Relaxed structures from a DFT study of the hcp Ru(0001) / about 10 Å of melt-quenched Ta2N / hcp Ru(0001) junction

They can include metastable forms and reference structures, such as a clean host or a free molecule. Learned potentials proposed many of the starting structures, and made any amorphous part.

The stack (N18Ru120Ta36), relaxed in r2SCAN under constraints:
174
Lattice="9.3681 0 0 -4.6841 8.113 0 0 0 43" pbc="T T F"
Ru 3.123 0 6.5
Ru 7.807 0 6.5
Ru 0.781 1.352 6.5
Ru 5.465 1.352 6.5
Ru -1.561 2.704 6.5
Ru 3.123 2.704 6.5
Ru 0.781 4.057 6.5
Ru 5.465 4.057 6.5
Ru -1.561 5.409 6.5
Ru 3.123 5.409 6.5
Ru -3.903 6.761 6.5
Ru 0.781 6.761 6.5
Ru 0 0 8.631
Ru 4.684 0 8.631
Ru 2.342 1.352 8.631
Ru 7.026 1.352 8.631
Ru 0 2.704 8.631
Ru 4.684 2.704 8.631
Ru -2.342 4.057 8.631
Ru 2.342 4.057 8.631
Ru 0 5.409 8.631
Ru 4.684 5.409 8.631
Ru -2.342 6.761 8.631
Ru 2.342 6.761 8.631
Ru 7.813 0 10.758
Ru 0.779 1.355 10.769
Ru 5.466 1.356 10.755
Ru -1.56 2.706 10.765
Ru 3.117 2.696 10.76
Ru 0.781 4.05 10.769
Ru 5.467 4.061 10.761
Ru -1.569 5.414 10.768
Ru 3.12 5.395 10.756
Ru -3.9 6.764 10.788
Ru 0.772 6.76 10.758
Ru -1.581 8.11 10.765
Ru 4.641 0.025 12.831
Ru 2.344 6.753 12.842
Ru 0.021 0.007 12.902
Ru 2.334 1.343 12.926
Ru 7.04 1.351 12.867
Ru -0.012 2.704 12.901
Ru 4.672 2.703 12.857
Ru 2.341 4.022 12.886
Ru -2.33 4.067 12.889
Ru -0.019 5.39 12.857
Ru 4.655 5.426 12.874
Ru -2.339 6.745 12.929
Ru 0.73 6.797 14.846
Ru 5.511 4.115 14.903
Ru 3.174 8.053 14.944
Ru 0.772 1.337 15.04
Ru 5.515 1.338 14.956
Ru 0.768 4.03 15.033
Ru 3.018 5.425 14.983
Ru 3.027 0.001 15.131
Ru 3.194 2.656 15.074
Ru 7.771 2.698 15.076
Ru -1.537 5.323 15.164
Ru 5.458 6.761 15.15
Ta 4.557 0.253 17.234
Ta 5.492 2.863 17.157
Ta 0.871 5.88 17.152
Ta 7.844 1.082 17.322
Ta 2.43 3.516 17.322
Ta 3.611 6.388 17.323
Ta -3.066 5.429 17.441
Ta -0.64 3.695 17.534
Ta 1.474 0.219 17.572
N 4.313 4.5 17.588
N 1.865 7.634 17.73
N 0.583 2.014 17.915
N 3.205 0.167 18.855
Ta -1.253 6.201 19.44
Ta 4.321 1.771 19.593
Ta 4.285 4.455 19.648
N -0.524 3.917 19.7
Ta 1.331 4.912 19.699
N 6.246 5.302 19.777
Ta 4.877 7.023 19.785
Ta 1.945 7.729 19.759
Ta 0.015 1.799 19.946
Ta 6.87 3.185 19.889
N 5.94 1.368 20.668
Ta 2.404 0.365 20.867
N 3.57 8.082 21.055
Ta 2.641 3.189 21.449
N 1.053 1.82 21.794
N 1.316 4.787 21.834
N 6.951 3.529 21.98
Ta -2.874 5.622 21.98
Ta -0.056 6.31 22.026
Ta 7.265 1.446 22.245
Ta 3.088 5.993 22.158
Ta 4.647 0.803 22.333
Ta -0.305 3.54 22.522
Ta -4.43 8.046 22.644
Ta 4.99 3.463 22.88
N -1.258 5.314 23.513
Ta 2.081 1.721 23.713
N 6.006 1.735 23.897
N 0.057 7.489 24.118
N 0.89 3.428 24.237
N 2.5 5.897 24.237
N 0.933 0.201 24.579
Ta -1.976 7.162 24.594
Ta 2.07 7.883 24.715
Ta -2.395 4.194 24.866
N 4.917 4.18 24.907
Ta 0.443 5.478 24.924
Ta 4.571 6.292 24.865
Ta -0.401 1.877 25.046
Ta 4.412 1.391 25.141
Ta 2.857 3.973 25.065
Ru -1.372 5.467 26.953
Ru 3.308 8.096 27.026
Ru 5.51 4.068 27.128
Ru 3.261 0.035 27.225
Ru -1.444 2.73 27.162
Ru 0.976 4.077 27.201
Ru -3.697 6.787 27.227
Ru 0.965 6.825 27.215
Ru 5.689 1.306 27.288
Ru 0.955 1.358 27.255
Ru 3.26 2.658 27.281
Ru 3.283 5.48 27.304
Ru 0.17 0.006 29.326
Ru 0.16 2.709 29.313
Ru 4.867 2.735 29.337
Ru -2.176 4.088 29.305
Ru 0.154 5.42 29.293
Ru 4.872 5.435 29.301
Ru -2.148 6.76 29.347
Ru 4.848 0.016 29.358
Ru 2.498 1.358 29.388
Ru 7.222 1.381 29.357
Ru 2.5 4.079 29.351
Ru 2.5 6.803 29.351
Ru 7.986 0.021 31.448
Ru -1.389 5.418 31.441
Ru 3.296 0.009 31.466
Ru 0.945 1.372 31.465
Ru 5.641 1.372 31.459
Ru -1.39 2.737 31.455
Ru 3.299 2.724 31.458
Ru 0.943 4.076 31.456
Ru 5.637 4.078 31.456
Ru 3.3 5.43 31.457
Ru -3.728 6.776 31.456
Ru 0.946 6.771 31.457
Ru 0.174 0.018 33.587
Ru 4.858 0.018 33.587
Ru 2.516 1.37 33.587
Ru 7.2 1.37 33.587
Ru 0.174 2.722 33.587
Ru 4.858 2.722 33.587
Ru -2.168 4.074 33.587
Ru 2.516 4.074 33.587
Ru 0.174 5.426 33.587
Ru 4.858 5.426 33.587
Ru -2.168 6.779 33.587
Ru 2.516 6.779 33.587
Ru 3.297 0.018 35.718
Ru 7.981 0.018 35.718
Ru 0.955 1.37 35.718
Ru 5.639 1.37 35.718
Ru -1.387 2.722 35.718
Ru 3.297 2.722 35.718
Ru 0.955 4.074 35.718
Ru 5.639 4.074 35.718
Ru -1.387 5.426 35.718
Ru 3.297 5.426 35.718
Ru -3.729 6.779 35.718
Ru 0.955 6.779 35.718

The stack (N18Ru120Ta36), relaxed in r2SCAN under constraints:
174
Lattice="9.3681 0 0 -4.6841 8.113 0 0 0 43" pbc="T T F"
Ru 3.123 0 6.5
Ru 7.807 0 6.5
Ru 0.781 1.352 6.5
Ru 5.465 1.352 6.5
Ru -1.561 2.704 6.5
Ru 3.123 2.704 6.5
Ru 0.781 4.057 6.5
Ru 5.465 4.057 6.5
Ru -1.561 5.409 6.5
Ru 3.123 5.409 6.5
Ru -3.903 6.761 6.5
Ru 0.781 6.761 6.5
Ru 0 0 8.631
Ru 4.684 0 8.631
Ru 2.342 1.352 8.631
Ru 7.026 1.352 8.631
Ru 0 2.704 8.631
Ru 4.684 2.704 8.631
Ru -2.342 4.057 8.631
Ru 2.342 4.057 8.631
Ru 0 5.409 8.631
Ru 4.684 5.409 8.631
Ru -2.342 6.761 8.631
Ru 2.342 6.761 8.631
Ru 7.795 2.713 10.748
Ru 3.12 5.415 10.748
Ru 3.114 0.004 10.751
Ru 7.812 0 10.762
Ru 0.775 1.349 10.771
Ru 5.465 1.346 10.753
Ru 3.13 2.71 10.756
Ru 0.781 4.046 10.753
Ru 5.467 4.062 10.776
Ru -1.557 5.408 10.754
Ru 5.458 6.75 10.756
Ru 0.786 6.761 10.767
Ru 7.037 1.348 12.885
Ru 2.334 1.391 12.867
Ru -0.046 2.684 12.873
Ru 4.711 2.694 12.859
Ru -2.344 4.076 12.9
Ru 2.368 4.079 12.871
Ru 0.024 5.395 12.855
Ru 4.649 5.414 12.885
Ru -2.365 6.76 12.872
Ru 2.359 6.773 12.903
Ru -4.662 8.085 12.858
Ru -0.037 8.098 12.863
Ru 0.845 3.87 14.943
Ru 2.975 0.052 14.975
Ru 7.893 0.074 15.045
Ru 5.495 1.23 14.987
Ru 3.236 2.779 14.998
Ru -1.468 5.497 14.996
Ru 0.779 6.766 15.011
Ru 0.719 1.333 15.069
Ru 7.708 2.73 15.069
Ru 5.456 4.11 15.069
Ru 5.483 6.65 15.106
Ru 3.022 5.429 15.155
Ta 5.37 2.456 17.139
Ta 0.648 4.994 17.071
Ta 2.233 2.173 17.171
Ta -2.45 5.106 17.24
Ta 2.124 7.697 17.248
Ta -0.743 7.775 17.165
Ta -0.773 2.302 17.414
Ta -3.985 7.772 17.447
Ta 3.774 5.173 17.676
N 3.918 1.425 18.357
N 6.89 1.486 18.351
N -0.849 4.263 18.459
N 1.983 5.84 18.486
N -2.234 6.817 18.451
Ta -0.028 6.227 19.313
Ta 6.759 3.44 19.428
Ta 3.619 3.063 19.649
Ta 8.03 0.053 19.71
Ta 0.851 1.743 19.744
Ta 5.434 0.892 19.828
Ta 2.843 0.129 19.937
Ta 5.623 6.147 19.89
N 1.793 3.51 20.363
Ta -0.227 3.979 20.623
N 1.475 7.261 20.567
N 5.401 2.814 20.779
Ta 2.363 5.453 20.804
N 4.083 6.871 21.15
N 1.442 0.802 21.474
N 4.179 0.655 21.607
Ta -1.983 5.372 22.167
Ta 7.346 2.589 22.283
Ta 1.744 2.684 22.456
Ta 1.119 7.829 22.541
Ta 8.988 0.502 22.553
Ta 4.467 2.556 22.606
N 2.946 4.393 22.74
Ta 4.42 5.832 22.847
Ta -1.974 8.068 22.872
N -0.53 6.66 23.21
Ta 0.71 5.062 23.402
N -3.1 6.22 23.737
N -1.339 3.993 23.773
N 1.149 1.135 23.97
N 4.584 2.957 24.667
Ta 6.267 4.338 24.848
Ta 6.032 1.51 24.928
Ta -0.109 2.656 24.878
Ta 2.818 7.187 24.939
Ta 2.927 4.337 24.995
Ta 2.958 1.606 25.142
Ta -0.092 7.198 25.226
Ta -3.787 7.494 25.174
N 0.716 4.801 25.451
Ru 1.886 5.359 27.134
Ru -0.466 1.223 27.165
Ru 1.902 2.647 27.23
Ru 6.633 2.65 27.243
Ru -0.394 4 27.217
Ru -2.783 5.377 27.233
Ru 4.34 1.208 27.332
Ru 4.319 3.959 27.309
Ru 4.268 6.627 27.26
Ru -2.656 8.03 27.326
Ru 1.871 8.047 27.262
Ru -0.456 6.626 27.545
Ru 0.34 2.613 29.343
Ru 2.698 1.305 29.419
Ru 7.39 1.27 29.393
Ru 5.067 2.619 29.412
Ru -1.964 3.981 29.395
Ru 2.704 3.988 29.372
Ru 5.045 5.312 29.394
Ru 2.701 6.678 29.402
Ru -4.337 8.037 29.354
Ru 0.387 5.282 29.506
Ru -2.013 6.677 29.516
Ru 0.373 8.021 29.497
Ru -0.416 1.276 31.527
Ru 4.256 1.285 31.549
Ru 1.91 2.629 31.538
Ru 6.616 2.627 31.531
Ru -0.424 3.954 31.546
Ru 4.262 3.976 31.542
Ru -2.779 5.316 31.549
Ru 1.942 5.33 31.546
Ru 4.264 6.683 31.532
Ru 1.938 8.034 31.547
Ru -2.777 8.055 31.549
Ru -0.419 6.672 31.567
Ru 2.699 1.272 33.672
Ru 7.383 1.272 33.672
Ru 0.357 2.624 33.672
Ru 5.041 2.624 33.672
Ru -1.985 3.976 33.672
Ru 2.699 3.976 33.672
Ru 0.357 5.328 33.672
Ru 5.041 5.328 33.672
Ru -1.985 6.681 33.672
Ru 2.699 6.681 33.672
Ru -4.327 8.033 33.672
Ru 0.357 8.033 33.672
Ru -0.423 1.272 35.803
Ru 4.261 1.272 35.803
Ru 1.919 2.624 35.803
Ru 6.603 2.624 35.803
Ru -0.423 3.976 35.803
Ru 4.261 3.976 35.803
Ru -2.766 5.328 35.803
Ru 1.919 5.328 35.803
Ru -0.423 6.681 35.803
Ru 4.261 6.681 35.803
Ru -2.766 8.033 35.803
Ru 1.919 8.033 35.803

The stack (N18Ru120Ta36), relaxed in r2SCAN under constraints:
174
Lattice="9.3681 0 0 -4.6841 8.113 0 0 0 43" pbc="T T F"
Ru 3.123 0 6.5
Ru 7.807 0 6.5
Ru 0.781 1.352 6.5
Ru 5.465 1.352 6.5
Ru -1.561 2.704 6.5
Ru 3.123 2.704 6.5
Ru 0.781 4.057 6.5
Ru 5.465 4.057 6.5
Ru -1.561 5.409 6.5
Ru 3.123 5.409 6.5
Ru -3.903 6.761 6.5
Ru 0.781 6.761 6.5
Ru 0 0 8.631
Ru 4.684 0 8.631
Ru 2.342 1.352 8.631
Ru 7.026 1.352 8.631
Ru 0 2.704 8.631
Ru 4.684 2.704 8.631
Ru -2.342 4.057 8.631
Ru 2.342 4.057 8.631
Ru 0 5.409 8.631
Ru 4.684 5.409 8.631
Ru -2.342 6.761 8.631
Ru 2.342 6.761 8.631
Ru 5.468 4.054 10.746
Ru 3.119 0.008 10.75
Ru 7.803 0 10.768
Ru 5.468 1.343 10.763
Ru 0.771 1.353 10.762
Ru -1.546 2.702 10.767
Ru 3.108 2.711 10.756
Ru 0.774 4.049 10.769
Ru -1.562 5.404 10.764
Ru 3.12 5.416 10.762
Ru 0.779 6.746 10.756
Ru 5.458 6.764 10.759
Ru 4.661 2.685 12.831
Ru -2.333 6.772 12.835
Ru 9.363 0.007 12.911
Ru 2.322 1.355 12.882
Ru 7.02 1.385 12.886
Ru 0.018 2.687 12.93
Ru -2.33 4.045 12.883
Ru 2.322 4.099 12.872
Ru -0.007 5.374 12.896
Ru 4.673 5.39 12.864
Ru 2.331 6.753 12.905
Ru 0.007 8.085 12.857
Ru 3.182 0.027 14.93
Ru 7.718 0.017 14.942
Ru 3.106 2.78 14.92
Ru 5.506 3.918 14.929
Ru -3.866 6.722 14.944
Ru 0.737 6.717 15.021
Ru 0.809 1.299 15.131
Ru 5.408 1.315 15.073
Ru -1.508 2.777 15.08
Ru 0.746 4.025 15.135
Ru -1.627 5.426 15.077
Ru 3.181 5.498 15.163
Ta 5.4 4.948 17.15
N 1.359 0.897 17.228
Ta 3.341 1.805 17.166
Ta 4.458 7.581 17.167
Ta 6.511 2.218 17.292
Ta -2.071 7.273 17.336
Ta 1.632 7.413 17.277
Ta 2.344 4.562 17.352
Ta -0.755 4.725 17.36
N 7.815 0.835 17.9
Ta 0.204 2.211 18.179
N 6.636 3.904 18.554
N -3.702 6.607 18.572
N -0.714 6.604 18.721
N 0.798 4.094 18.774
Ta 4.472 3.305 19.205
Ta 4.51 0.498 19.414
Ta 1.005 5.97 19.659
Ta 3.982 5.966 19.69
Ta -2.343 5.579 19.84
Ta 7.391 0.297 19.875
N -0.588 1.927 20.064
Ta 6.83 2.846 20.413
N 3.094 4.126 20.649
Ta 0.155 3.689 20.78
Ta 2.62 1.977 20.854
N 4.072 7.548 21.141
N 1.037 7.606 21.089
N 1.425 0.691 21.76
Ta 4.751 4.145 21.983
Ta -3.61 6.794 22.07
Ta 5.39 1.241 22.227
Ta -0.535 1.357 22.222
N 3.664 2.408 22.634
Ta 2.885 6.749 22.601
Ta 0.1 6.32 22.672
Ta -1.935 4.122 22.774
N 0.076 4.262 22.771
Ta 2.082 3.886 22.913
Ta 2.781 0.508 23.313
N -1.356 2.39 23.899
N 1.439 7.28 23.998
N -3.214 7.113 24.138
N 1.577 2.176 24.158
N 5.506 1.724 24.416
Ta 4.736 5.671 24.656
Ta 7.43 0.604 24.838
Ta 0.072 3.521 24.975
Ta 3.482 2.692 25.053
Ta -1.756 5.998 25.099
Ta 4.676 0.048 25.195
Ta 6.416 3.363 25.17
Ta 2.017 5.686 25.209
Ta 0.877 0.6 25.348
Ru 3.766 6.795 27.07
Ru 3.798 4.1 27.191
Ru 8.399 1.387 27.277
Ru 1.382 2.683 27.347
Ru -1.02 4.052 27.307
Ru 6.036 5.369 27.329
Ru 3.705 1.315 27.414
Ru -0.927 6.798 27.438
Ru 1.399 8.045 27.395
Ru 6.048 2.624 27.509
Ru 1.303 5.331 27.466
Ru -3.236 8.015 27.548
Ru 0.588 1.333 29.508
Ru 2.936 2.7 29.488
Ru 7.638 2.673 29.509
Ru 0.578 3.996 29.529
Ru 5.265 4.03 29.498
Ru -1.759 5.375 29.53
Ru 2.952 5.39 29.468
Ru 5.236 6.694 29.509
Ru 2.97 8.081 29.476
Ru 5.271 1.296 29.551
Ru 0.607 6.724 29.553
Ru -1.719 8.089 29.596
Ru 3.712 1.341 31.646
Ru 8.4 1.316 31.626
Ru 1.379 2.674 31.634
Ru 6.06 2.677 31.638
Ru -0.97 4.024 31.636
Ru 3.714 4.029 31.617
Ru 1.383 5.368 31.641
Ru 6.054 5.377 31.636
Ru 3.708 6.732 31.628
Ru -3.317 8.078 31.639
Ru 1.398 8.081 31.635
Ru -0.964 6.717 31.651
Ru 0.596 1.32 33.765
Ru 5.28 1.32 33.765
Ru 2.938 2.673 33.765
Ru 7.622 2.673 33.765
Ru 0.596 4.025 33.765
Ru 5.28 4.025 33.765
Ru -1.746 5.377 33.765
Ru 2.938 5.377 33.765
Ru 0.596 6.729 33.765
Ru 5.28 6.729 33.765
Ru -1.746 8.081 33.765
Ru 2.938 8.081 33.765
Ru 3.719 1.32 35.896
Ru 8.403 1.32 35.896
Ru 1.377 2.673 35.896
Ru 6.061 2.673 35.896
Ru -0.965 4.025 35.896
Ru 3.719 4.025 35.896
Ru 1.377 5.377 35.896
Ru 6.061 5.377 35.896
Ru -0.965 6.729 35.896
Ru 3.719 6.729 35.896
Ru -3.307 8.081 35.896
Ru 1.377 8.081 35.896

One of the parted halves (N3Ru60Ta9), relaxed in r2SCAN with the first 24 atoms held:
72
Lattice="9.3681 0 0 -4.6841 8.113 0 0 0 43" pbc="T T F"
Ru 3.123 0 6.5
Ru 7.807 0 6.5
Ru 0.781 1.352 6.5
Ru 5.465 1.352 6.5
Ru -1.561 2.704 6.5
Ru 3.123 2.704 6.5
Ru 0.781 4.057 6.5
Ru 5.465 4.057 6.5
Ru -1.561 5.409 6.5
Ru 3.123 5.409 6.5
Ru -3.903 6.761 6.5
Ru 0.781 6.761 6.5
Ru 0 0 8.631
Ru 4.684 0 8.631
Ru 2.342 1.352 8.631
Ru 7.026 1.352 8.631
Ru 0 2.704 8.631
Ru 4.684 2.704 8.631
Ru -2.342 4.057 8.631
Ru 2.342 4.057 8.631
Ru 0 5.409 8.631
Ru 4.684 5.409 8.631
Ru -2.342 6.761 8.631
Ru 2.342 6.761 8.631
Ru 7.801 0.001 10.748
Ru 5.46 4.062 10.746
Ru 0.78 1.358 10.751
Ru 5.459 1.352 10.759
Ru -1.564 2.708 10.754
Ru 3.121 2.701 10.76
Ru 0.784 4.063 10.765
Ru -1.563 5.408 10.766
Ru 3.12 5.401 10.766
Ru -3.898 6.758 10.762
Ru 0.768 6.763 10.75
Ru -1.568 8.108 10.765
Ru 7.025 1.35 12.844
Ru -4.68 8.111 12.835
Ru 4.652 0.02 12.861
Ru 2.346 1.343 12.89
Ru -0.008 2.737 12.856
Ru 4.671 2.701 12.879
Ru 2.353 4.032 12.869
Ru 7.021 4.063 12.879
Ru -0.003 5.401 12.894
Ru 4.667 5.435 12.869
Ru -2.341 6.749 12.896
Ru 2.327 6.754 12.852
Ru 0.745 1.36 14.945
Ru 0.763 6.786 14.944
Ru 3.172 8.071 14.95
Ru 7.769 2.703 15.041
Ru 5.449 4.068 14.961
Ru 5.526 1.377 15.079
Ru 3.169 2.577 15.123
Ru 0.827 4.065 15.106
Ru -1.496 5.296 15.136
Ru 3.077 5.461 15.08
Ru -3.917 6.81 15.099
Ru -1.591 8.077 15.142
Ta 4.534 0.608 17.184
Ta 1.355 0.912 17.23
Ta 5.867 3.292 17.236
Ta -0.518 3.545 17.247
Ta 3.029 3.85 17.192
Ta -2.636 6.054 17.196
Ta 7.514 0.991 17.324
Ta 0.91 5.973 17.254
Ta 3.788 6.509 17.298
N 4.917 4.955 17.942
N 1.766 7.57 18.032
N -0.168 1.795 18.136

One of the parted halves (N15Ru60Ta27), relaxed in r2SCAN with the first 24 atoms held:
102
Lattice="9.3681 0 0 -4.6841 8.113 0 0 0 43" pbc="T T F"
Ru 0.174 0.018 33.587
Ru 4.858 0.018 33.587
Ru 2.516 1.37 33.587
Ru 7.2 1.37 33.587
Ru 0.174 2.722 33.587
Ru 4.858 2.722 33.587
Ru -2.168 4.074 33.587
Ru 2.516 4.074 33.587
Ru 0.174 5.426 33.587
Ru 4.858 5.426 33.587
Ru -2.168 6.779 33.587
Ru 2.516 6.779 33.587
Ru 3.297 0.018 35.718
Ru 7.981 0.018 35.718
Ru 0.955 1.37 35.718
Ru 5.639 1.37 35.718
Ru -1.387 2.722 35.718
Ru 3.297 2.722 35.718
Ru 0.955 4.074 35.718
Ru 5.639 4.074 35.718
Ru -1.387 5.426 35.718
Ru 3.297 5.426 35.718
Ru -3.729 6.779 35.718
Ru 0.955 6.779 35.718
N -0.714 7.973 19.1
N -0.679 3.794 19.274
Ta -1.255 6.055 19.445
Ta 4.282 1.857 19.463
N 6.153 5.347 19.591
Ta 4.182 4.616 19.739
Ta 1.14 4.754 19.805
Ta 4.988 7.141 19.841
Ta 6.8 3.395 19.998
Ta 1.309 7.586 19.998
Ta 0.03 1.989 20.187
N 5.92 1.482 20.459
N 3.447 8.042 20.834
Ta 2.588 0.167 20.857
Ta 2.602 3.121 21.347
N 1.257 1.635 21.822
N 1.315 4.714 21.891
N 6.92 3.517 22.015
Ta -2.943 5.623 21.968
Ta 7.216 1.415 22.118
Ta 3.036 5.987 22.05
Ta -0.056 6.316 22.081
Ta 4.631 0.835 22.385
Ta 0.159 0.048 22.56
Ta -0.293 3.517 22.621
Ta 4.968 3.463 22.87
N -1.253 5.271 23.516
Ta 2.096 1.695 23.755
N 6.048 1.752 23.905
N 0.07 7.479 24.104
N 2.525 5.895 24.185
N 0.96 3.398 24.288
N 0.965 0.137 24.489
Ta -1.948 7.131 24.637
Ta 2.093 7.884 24.693
Ta 4.59 6.342 24.797
Ta -2.385 4.166 24.885
N 4.938 4.212 24.883
Ta 0.481 5.464 24.939
Ta -0.418 1.83 25.048
Ta 2.908 3.987 25.088
Ta 4.449 1.365 25.153
Ru -1.376 5.463 26.966
Ru 3.311 8.102 26.997
Ru 5.503 4.066 27.133
Ru 3.243 0.033 27.217
Ru -1.433 2.73 27.172
Ru 0.971 4.07 27.202
Ru -3.708 6.773 27.215
Ru 0.966 6.827 27.211
Ru 5.694 1.309 27.294
Ru 0.951 1.368 27.267
Ru 3.257 2.652 27.278
Ru 3.292 5.494 27.29
Ru 0.171 0.004 29.325
Ru 0.162 2.711 29.324
Ru 4.866 2.734 29.34
Ru -2.179 4.088 29.307
Ru 2.501 4.083 29.346
Ru 0.157 5.42 29.287
Ru 4.87 5.435 29.301
Ru -2.15 6.761 29.339
Ru 4.847 0.016 29.358
Ru 2.497 1.359 29.399
Ru 7.222 1.379 29.362
Ru 2.498 6.802 29.35
Ru 7.986 0.02 31.445
Ru -1.388 5.419 31.44
Ru 3.294 0.006 31.467
Ru 0.945 1.371 31.467
Ru 5.64 1.371 31.46
Ru -1.39 2.737 31.456
Ru 3.299 2.726 31.46
Ru 0.944 4.078 31.457
Ru 5.636 4.079 31.458
Ru 3.299 5.431 31.457
Ru -3.728 6.775 31.455
Ru 0.945 6.771 31.458

One of the parted halves (N9Ru60Ta19), relaxed in r2SCAN with the first 24 atoms held:
88
Lattice="9.3681 0 0 -4.6841 8.113 0 0 0 43" pbc="T T F"
Ru 3.123 0 6.5
Ru 7.807 0 6.5
Ru 0.781 1.352 6.5
Ru 5.465 1.352 6.5
Ru -1.561 2.704 6.5
Ru 3.123 2.704 6.5
Ru 0.781 4.057 6.5
Ru 5.465 4.057 6.5
Ru -1.561 5.409 6.5
Ru 3.123 5.409 6.5
Ru -3.903 6.761 6.5
Ru 0.781 6.761 6.5
Ru 0 0 8.631
Ru 4.684 0 8.631
Ru 2.342 1.352 8.631
Ru 7.026 1.352 8.631
Ru 0 2.704 8.631
Ru 4.684 2.704 8.631
Ru -2.342 4.057 8.631
Ru 2.342 4.057 8.631
Ru 0 5.409 8.631
Ru 4.684 5.409 8.631
Ru -2.342 6.761 8.631
Ru 2.342 6.761 8.631
Ru 7.799 2.71 10.748
Ru 3.115 5.413 10.745
Ru 3.115 0.008 10.752
Ru 7.814 0.006 10.755
Ru 5.46 1.342 10.758
Ru 0.777 1.354 10.773
Ru 3.129 2.704 10.753
Ru 0.771 4.051 10.755
Ru 5.462 4.053 10.768
Ru -1.554 5.411 10.751
Ru 0.776 6.762 10.774
Ru 5.457 6.756 10.756
Ru 2.34 1.385 12.875
Ru 7.025 1.352 12.884
Ru -0.036 2.698 12.885
Ru 4.705 2.681 12.872
Ru -2.342 4.085 12.87
Ru 2.337 4.053 12.863
Ru 0.02 5.39 12.878
Ru 4.655 5.401 12.866
Ru -2.347 6.762 12.872
Ru 2.344 6.797 12.881
Ru -4.666 8.1 12.867
Ru -0.028 8.103 12.878
Ru 3.046 5.419 14.939
Ru 2.991 0.035 15.005
Ru 7.684 2.74 15.023
Ru 3.208 2.78 15.024
Ru 5.455 4.064 15.041
Ru -1.474 5.504 15.029
Ru 5.487 6.63 15.027
Ru 0.799 6.755 15.038
Ru 7.888 0.083 15.071
Ru 5.495 1.226 15.055
Ru 0.762 1.369 15.065
Ru 0.808 3.932 15.052
Ta -2.444 4.953 17.239
Ta -0.749 7.678 17.246
Ta -0.803 2.288 17.252
Ta 2.223 2.267 17.266
Ta 5.335 2.361 17.268
Ta 0.663 5.037 17.281
Ta 3.997 5.047 17.283
Ta -3.971 7.783 17.251
Ta 2.199 7.798 17.335
N 2.331 5.895 17.946
N -2.375 6.795 18.357
N 3.898 1.399 18.481
N 6.893 1.472 18.494
N -0.884 4.074 18.456
Ta 2.313 0.495 19.504
Ta 8.563 0.499 19.625
Ta -0.88 5.865 19.647
Ta 5.427 5.973 19.582
Ta 0.673 3.161 19.683
Ta 6.932 3.102 19.795
Ta 5.326 0.414 19.889
Ta 3.668 3.096 19.908
Ta 2.346 5.937 19.937
N 3.972 6.859 20.58
N 5.342 2.368 20.738
N 0.607 6.713 20.944
N 2.153 4.057 20.982
Ta 0.466 4.844 21.728

One of the parted halves (N9Ru60Ta17), relaxed in r2SCAN with the first 24 atoms held:
86
Lattice="9.3681 0 0 -4.6841 8.113 0 0 0 43" pbc="T T F"
Ru 2.699 1.272 33.672
Ru 7.383 1.272 33.672
Ru 0.357 2.624 33.672
Ru 5.041 2.624 33.672
Ru -1.985 3.976 33.672
Ru 2.699 3.976 33.672
Ru 0.357 5.328 33.672
Ru 5.041 5.328 33.672
Ru -1.985 6.681 33.672
Ru 2.699 6.681 33.672
Ru -4.327 8.033 33.672
Ru 0.357 8.033 33.672
Ru -0.423 1.272 35.803
Ru 4.261 1.272 35.803
Ru 1.919 2.624 35.803
Ru 6.603 2.624 35.803
Ru -0.423 3.976 35.803
Ru 4.261 3.976 35.803
Ru -2.766 5.328 35.803
Ru 1.919 5.328 35.803
Ru -0.423 6.681 35.803
Ru 4.261 6.681 35.803
Ru -2.766 8.033 35.803
Ru 1.919 8.033 35.803
N 1.479 0.972 21.496
N 4.827 1.176 21.555
Ta 3.182 0.234 22.15
Ta 6.173 0.038 22.577
Ta -0.177 0.595 22.611
Ta 4.76 2.881 22.581
N 2.949 4.329 22.64
Ta 1.841 2.604 22.678
Ta -1.609 2.85 22.736
N -0.21 6.737 22.709
Ta -2.032 5.581 22.808
Ta 4.006 6.025 22.791
Ta 0.948 5.157 23.265
N 5.586 5.508 23.914
N -0.906 4.31 24.102
N 1.147 1.133 24.162
N 4.753 2.924 24.592
Ta -3.562 7.313 24.907
Ta 3.057 1.545 24.987
Ta 6.193 1.46 24.961
Ta 0.04 2.658 25.022
Ta 3.111 4.25 25.009
Ta 2.808 7.113 25.007
Ta -0.337 7.18 24.989
Ta 6.597 4.22 25.121
N 1.356 5.663 25.17
Ru -0.484 1.207 27.206
Ru 1.905 2.664 27.171
Ru 1.859 5.343 27.192
Ru 4.33 6.672 27.194
Ru 4.322 1.219 27.306
Ru 6.568 2.628 27.345
Ru -0.454 3.991 27.323
Ru 4.31 3.978 27.337
Ru -2.78 5.428 27.339
Ru -2.692 8.023 27.265
Ru 1.859 8.08 27.31
Ru -0.441 6.643 27.438
Ru 0.358 2.608 29.337
Ru 2.696 1.296 29.401
Ru 7.405 1.264 29.416
Ru 5.03 2.616 29.438
Ru -1.973 3.977 29.436
Ru 2.702 3.984 29.37
Ru 5.028 5.331 29.426
Ru 2.716 6.671 29.401
Ru -4.327 8.036 29.364
Ru 0.376 5.303 29.458
Ru -1.981 6.7 29.478
Ru 0.359 8.024 29.479
Ru -0.413 1.273 31.54
Ru 4.251 1.274 31.548
Ru 1.911 2.628 31.526
Ru 6.61 2.619 31.539
Ru -0.416 3.963 31.544
Ru -2.772 5.327 31.538
Ru 1.932 5.324 31.537
Ru 4.261 6.687 31.53
Ru 1.934 8.028 31.534
Ru -2.773 8.053 31.539
Ru 4.256 3.976 31.552
Ru -0.417 6.669 31.559
